Relaxed surfaces of Pd4B (Fdd2)

Miller indices refer to the conventional cell with roughly a = 9.5 Å, b = 10.0 Å, c = 5.8 Å. A slab's termination, or an adsorbate's site, needn't be the most stable one. Unless it was free, the lattice is the bulk crystal's, which may come from another functional.

A (111) slab (4 B and 16 Pd atoms), relaxed in RPBE with the first 10 atoms held:
20
Lattice="5.7028 0 0 -1.4665 5.63 0 0 0 21.4654" pbc="T T F"
Pd 0.383 1.608 5.901
Pd -0.379 4.374 5.92
B 1.477 3.416 6.234
Pd 3.237 2.448 6.351
Pd 2.447 5.303 6.365
B 0.106 0.027 7.31
Pd 1.884 0.533 8.186
Pd 1.1 3.335 8.213
Pd 4.712 1.399 8.571
Pd 3.951 4.129 8.606
Pd 1.876 5.027 10.348
Pd 2.55 2.199 10.388
B 4.417 1.199 10.709
Pd 0.499 0.214 10.823
Pd -0.308 3.085 10.832
B 1.603 3.484 11.819
Pd 4.065 1.168 12.702
Pd 3.385 3.992 12.651
Pd 1.193 1.898 13.011
Pd 0.533 4.798 12.966

A (111) slab with O added as an adsorbate (4 B, 1 O and 16 Pd atoms), relaxed in RPBE with the first 10 atoms held:
21
Lattice="5.7028 0 0 -1.4665 5.63 0 0 0 21.4654" pbc="T T F"
Pd 1.188 1.895 5.954
Pd 0.528 4.799 5.997
Pd 4.064 1.169 6.283
Pd 3.386 3.995 6.319
B 1.601 3.48 7.139
Pd -0.308 3.097 8.133
Pd 0.499 0.224 8.152
B 4.419 1.202 8.282
Pd 2.544 2.194 8.579
Pd 1.86 5.022 8.606
Pd 3.94 4.128 10.335
Pd 4.733 1.394 10.365
Pd 1.837 0.548 10.764
Pd 1.092 3.364 10.774
B 0.053 0.007 11.706
Pd 3.156 2.449 12.49
Pd 2.353 5.241 12.513
Pd 0.24 1.611 12.952
Pd -0.471 4.382 12.977
B 1.739 3.462 13.569
O 0.995 3.286 14.602

A (111) slab (4 B and 16 Pd atoms), relaxed in RPBE with the first 10 atoms held:
20
Lattice="5.7028 0 0 -1.4665 5.63 0 0 0 21.4654" pbc="T T F"
Pd 1.188 1.895 5.954
Pd 0.528 4.799 5.997
Pd 4.064 1.169 6.283
Pd 3.386 3.995 6.319
B 1.601 3.48 7.139
Pd -0.308 3.097 8.133
Pd 0.499 0.224 8.152
B 4.419 1.202 8.282
Pd 2.544 2.194 8.579
Pd 1.86 5.022 8.606
Pd 4.708 1.387 10.402
Pd 3.944 4.129 10.358
Pd 1.08 3.344 10.729
Pd 1.86 0.544 10.792
B 0.087 0.017 11.663
Pd 3.217 2.445 12.602
Pd 2.422 5.296 12.597
B 1.452 3.409 12.711
Pd -0.399 4.365 13.046
Pd 0.36 1.608 13.066

A (111) slab with CO added as an adsorbate (4 B, 1 C, 1 O and 16 Pd atoms), relaxed in RPBE with the first 10 atoms held:
22
Lattice="5.7028 0 0 -1.4665 5.63 0 0 0 21.4654" pbc="T T F"
Pd 0.383 1.608 5.901
Pd -0.379 4.374 5.92
B 1.477 3.416 6.234
Pd 3.237 2.448 6.351
Pd 2.447 5.303 6.365
B 0.106 0.027 7.31
Pd 1.884 0.533 8.186
Pd 1.1 3.335 8.213
Pd 4.712 1.399 8.571
Pd 3.951 4.129 8.606
Pd 2.552 2.223 10.385
Pd 1.871 5.022 10.4
B 4.422 1.212 10.696
Pd 0.509 0.245 10.773
Pd -0.294 3.101 10.807
B 1.595 3.448 11.824
Pd 4.007 1.214 12.675
Pd 3.424 4.098 12.692
Pd 1.148 1.881 12.991
Pd 0.476 4.8 13.043
C -1.094 4.293 14.326
O 4.575 4.169 15.49

A (111) slab with CO added as an adsorbate (4 B, 1 C, 1 O and 16 Pd atoms), relaxed in RPBE with the first 10 atoms held:
22
Lattice="5.7028 0 0 -1.4665 5.63 0 0 0 21.4654" pbc="T T F"
Pd 0.383 1.608 5.901
Pd -0.379 4.374 5.92
B 1.477 3.416 6.234
Pd 3.237 2.448 6.351
Pd 2.447 5.303 6.365
B 0.106 0.027 7.31
Pd 1.884 0.533 8.186
Pd 1.1 3.335 8.213
Pd 4.712 1.399 8.571
Pd 3.951 4.129 8.606
Pd 2.556 2.197 10.376
Pd 1.88 5.03 10.365
B 4.418 1.203 10.699
Pd -0.304 3.063 10.821
Pd 0.478 0.185 10.882
B 1.558 3.508 11.764
Pd 4.178 1.05 12.786
Pd 3.383 3.866 12.754
Pd 1.361 1.877 13.05
Pd 0.493 4.71 13.005
C 3.1 2.324 14.156
O 3.273 2.301 15.329

A (111) slab with CO added as an adsorbate (4 B, 1 C, 1 O and 16 Pd atoms), relaxed in RPBE with the first 10 atoms held:
22
Lattice="5.7028 0 0 -1.4665 5.63 0 0 0 21.4654" pbc="T T F"
Pd 0.383 1.608 5.901
Pd -0.379 4.374 5.92
B 1.477 3.416 6.234
Pd 3.237 2.448 6.351
Pd 2.447 5.303 6.365
B 0.106 0.027 7.31
Pd 1.884 0.533 8.186
Pd 1.1 3.335 8.213
Pd 4.712 1.399 8.571
Pd 3.951 4.129 8.606
Pd 1.858 5.037 10.342
Pd 2.558 2.208 10.378
B 4.404 1.194 10.699
Pd 0.475 0.21 10.807
Pd -0.283 3.077 10.867
B 1.625 3.494 11.791
Pd 3.373 4.011 12.624
Pd 4.096 1.201 12.767
Pd 0.496 4.808 13.009
Pd 1.183 1.875 13.059
C 2.481 0.774 14.256
O 2.793 0.85 15.395

A (111) slab with CO added as an adsorbate (4 B, 1 C, 1 O and 16 Pd atoms), relaxed in RPBE with the first 10 atoms held:
22
Lattice="5.7028 0 0 -1.4665 5.63 0 0 0 21.4654" pbc="T T F"
Pd 1.188 1.895 5.954
Pd 0.528 4.799 5.997
Pd 4.064 1.169 6.283
Pd 3.386 3.995 6.319
B 1.601 3.48 7.139
Pd -0.308 3.097 8.133
Pd 0.499 0.224 8.152
B 4.419 1.202 8.282
Pd 2.544 2.194 8.579
Pd 1.86 5.022 8.606
Pd 4.744 1.389 10.4
Pd 3.951 4.125 10.353
Pd 1.874 0.572 10.818
Pd 1.08 3.355 10.755
B -1.359 5.623 11.654
Pd 3.247 2.524 12.593
Pd 2.458 5.382 12.623
B 1.511 3.526 12.71
Pd 0.444 1.656 13.14
Pd -0.364 4.414 13.074
C 0.061 1.626 15.04
O -0.175 1.558 16.166
